Relaxed surfaces of Ti8O13 (C2/m)

Miller indices refer to the conventional cell with roughly a = 9.8 Å, b = 3.8 Å, c = 12.5 Å, beta = 95.8°. A slab's termination, or an adsorbate's site, needn't be the most stable one. Unless it was free, the lattice is the bulk crystal's, which may come from another functional.

A (001) slab (13 O and 8 Ti atoms, net moment 0.5 μB), relaxed in r2SCAN:
21
Lattice="3.8324 0 0 -1.9162 4.887 0 0 0 25.7314" pbc="T T F"
O 0 1.698 7.408
O 0 4.512 8.036
Ti 0 0.058 8.3
Ti 0 2.737 8.855
O 1.916 3.021 9.19
O 0 0.966 9.988
O 0 3.687 10.885
Ti 1.916 4.097 10.996
Ti 0 1.745 11.827
O 1.916 2.206 11.997
O 0 0 12.866
O 0 2.681 13.735
Ti 1.916 3.142 13.904
Ti 0 0.79 14.735
O 1.916 1.2 14.847
O 1.916 3.921 15.744
O 0 1.866 16.541
Ti 1.916 2.15 16.877
Ti 1.916 4.829 17.432
O 1.916 0.375 17.695
O 1.916 3.189 18.324

A (010) slab (78 O and 48 Ti atoms, net moment 7.4 μB), relaxed in r2SCAN:
126
Lattice="9.7739 0 0 -1.1943 12.1369 0 0 0 24.2809" pbc="T T F"
O 0 0 6.926
O 8.909 2.905 7.071
O 8.044 5.48 7.091
O 0.535 6.657 7.091
O -0.329 9.232 7.071
O 6.416 2.045 7.249
O 2.164 10.092 7.249
O 2.532 0.787 7.313
O 1.649 3.663 7.308
O 6.931 8.474 7.308
O 6.048 11.35 7.313
Ti 8.069 1.01 7.445
Ti 0.837 1.829 7.421
Ti 6.962 3.892 7.437
O 5.352 4.627 7.408
O 3.228 7.51 7.408
Ti 1.617 8.245 7.437
Ti 7.742 10.308 7.421
Ti 0.511 11.127 7.445
Ti 0.073 4.784 7.517
Ti 8.507 7.353 7.517
O 4.887 0 9.129
Ti 5.757 1.823 9.138
Ti 2.822 10.314 9.138
Ti 3.075 1.054 9.168
O 4.032 2.826 9.177
Ti 2.235 3.741 9.186
Ti 4.891 4.785 9.241
Ti 3.688 7.352 9.241
Ti 6.345 8.396 9.186
O 4.548 9.311 9.177
Ti 5.505 11.082 9.168
O 7.714 0.901 9.27
O 1.087 1.872 9.259
O 6.844 3.722 9.27
O 0.294 4.655 9.293
O 3.112 5.47 9.27
O 5.467 6.667 9.27
O 8.285 7.482 9.293
O 1.735 8.415 9.27
O 7.493 10.265 9.259
O 0.866 11.236 9.27
O 2.707 0.863 11.138
O 6.129 1.925 11.114
O 5.26 4.576 11.146
O 3.32 7.56 11.146
O 2.451 10.212 11.114
O 5.873 11.274 11.138
Ti 8.025 1.043 11.242
Ti 0.825 1.842 11.244
O 8.899 2.861 11.23
O 1.847 3.672 11.151
Ti 7.13 3.796 11.238
O 7.984 5.512 11.242
O 0.595 6.625 11.242
Ti 1.449 8.341 11.238
O 6.732 8.465 11.151
O -0.319 9.276 11.23
Ti 7.755 10.295 11.244
Ti 0.555 11.094 11.242
O 0 0 11.254
Ti 0.009 4.779 11.274
Ti 8.571 7.358 11.274
O 4.887 0 13.027
Ti 3.138 1.043 13.039
Ti 5.712 1.842 13.037
Ti 2.243 3.796 13.043
Ti 4.896 4.779 13.007
O 3.097 5.512 13.039
O 5.482 6.625 13.039
Ti 3.684 7.358 13.007
Ti 6.336 8.341 13.043
Ti 2.868 10.295 13.037
Ti 5.442 11.094 13.039
O 7.594 0.863 13.143
O 4.012 2.861 13.051
O 6.734 3.672 13.13
O 0.373 4.576 13.135
O 8.207 7.56 13.135
O 1.845 8.465 13.13
O 4.568 9.276 13.051
O 0.986 11.274 13.143
O 1.242 1.925 13.167
O 7.338 10.212 13.167
O 2.827 0.901 15.011
O 5.974 1.872 15.021
O 1.957 3.722 15.011
O 5.181 4.655 14.988
Ti 0.004 4.785 15.04
O 7.999 5.47 15.011
O 0.58 6.667 15.011
Ti 8.575 7.352 15.04
O 3.398 7.482 14.988
O 6.622 8.415 15.011
O 2.606 10.265 15.021
O 5.753 11.236 15.011
Ti 7.962 1.054 15.113
Ti 0.87 1.823 15.143
O 8.919 2.826 15.104
Ti 7.122 3.741 15.095
Ti 1.458 8.396 15.095
O -0.339 9.311 15.104
Ti 7.709 10.314 15.143
Ti 0.618 11.082 15.113
O 0 0 15.152
Ti 3.182 1.01 16.836
Ti 2.075 3.892 16.843
Ti 4.96 4.784 16.764
Ti 3.62 7.353 16.764
Ti 6.504 8.245 16.843
Ti 5.398 11.127 16.836
Ti 5.724 1.829 16.86
O 0.465 4.627 16.873
O 8.115 7.51 16.873
Ti 2.855 10.308 16.86
O 7.419 0.787 16.968
O 1.529 2.045 17.032
O 6.536 3.663 16.973
O 2.044 8.474 16.973
O 7.051 10.092 17.032
O 1.161 11.35 16.968
O 4.022 2.905 17.21
O 3.157 5.48 17.19
O 5.422 6.657 17.19
O 4.557 9.232 17.21
O 4.887 0 17.354

A (40-3) slab (65 O and 40 Ti atoms, net moment 2.6 μB), relaxed in r2SCAN with the first 23 atoms held:
105
Lattice="3.8324 0 0 1.9162 27.1996 0 0 0 24.2527" pbc="T T F"
O 3.832 8.246 10.361
O 1.916 4.251 11.711
O 3.832 14.775 11.9
Ti 3.832 16.919 11.888
O 3.832 18.814 11.858
Ti 3.832 0.134 11.973
Ti 1.916 10.496 11.982
O 1.916 25.206 11.952
O 3.832 2.143 12.062
Ti 3.832 4.251 12.094
O 1.916 8.371 12.104
O 1.916 12.497 12.126
O 1.916 16.624 12.148
Ti 3.832 20.744 12.159
O 3.832 22.851 12.19
Ti 1.916 14.498 12.27
Ti 3.832 24.861 12.279
O 3.832 26.988 12.301
O 3.832 6.181 12.395
Ti 3.832 8.075 12.365
O 3.832 10.219 12.353
O 1.916 20.744 12.541
O 3.832 16.748 13.892
O 3.832 6.33 7.316
O 1.916 21.032 7.445
O 1.916 17.08 7.477
O 1.916 0.15 7.599
Ti 1.916 6.34 7.686
O 3.832 10.728 7.697
O 3.832 1.9 7.838
O 1.916 4.124 7.801
O 1.916 12.486 7.82
O 3.832 14.744 7.799
O 3.832 18.829 7.787
Ti 1.916 19.264 7.784
Ti 1.916 2.248 7.911
Ti 3.832 16.682 7.908
O 1.916 24.962 7.865
O 1.916 8.43 8.015
Ti 3.832 12.801 7.968
Ti 1.916 22.875 8.001
Ti 1.916 26.896 7.952
Ti 1.916 10.372 8.101
O 3.832 22.954 8.089
O 1.916 6.317 9.645
Ti 1.916 4.466 9.737
O 1.916 18.978 9.673
Ti 3.832 14.807 9.803
O 3.832 16.847 9.836
Ti 1.916 25.174 9.806
O 1.916 2.275 9.871
Ti 1.916 8.232 9.905
Ti 3.832 18.996 9.911
O 1.916 27.192 9.934
Ti 3.832 1.986 10.018
O 3.832 4.118 9.989
O 1.916 10.373 10.028
Ti 1.916 12.404 9.99
O 3.832 12.68 9.966
O 1.916 23.081 9.953
O 1.916 14.522 10.135
Ti 3.832 22.754 10.148
O 3.832 20.89 10.169
O 3.832 24.913 10.186
O 3.832 0.082 14.067
Ti 3.832 2.24 14.105
O 3.832 4.105 14.084
O 1.916 10.472 14.117
O 1.916 14.622 14.225
Ti 3.832 23.009 14.235
O 1.916 1.914 14.299
Ti 3.832 5.998 14.342
O 3.832 12.314 14.287
Ti 1.916 12.59 14.263
Ti 1.916 16.762 14.348
O 3.832 20.877 14.264
O 3.832 25.002 14.318
O 3.832 8.147 14.417
Ti 3.832 10.188 14.449
O 1.916 22.72 14.382
Ti 3.832 27.02 14.447
Ti 1.916 20.529 14.515
O 1.916 6.017 14.58
O 1.916 18.677 14.607
O 3.832 2.041 16.164
Ti 1.916 14.623 16.151
O 1.916 16.565 16.238
Ti 1.916 2.12 16.252
Ti 3.832 8.313 16.344
Ti 3.832 12.193 16.284
Ti 1.916 22.747 16.342
Ti 3.832 25.298 16.3
O 1.916 0.032 16.388
O 1.916 12.508 16.433
O 3.832 23.095 16.415
Ti 1.916 5.731 16.468
O 3.832 6.166 16.465
O 3.832 10.251 16.454
O 1.916 20.87 16.451
O 3.832 14.267 16.556
Ti 1.916 18.654 16.566
O 1.916 24.844 16.653
O 1.916 3.963 16.808
O 1.916 7.915 16.776
O 3.832 18.664 16.937
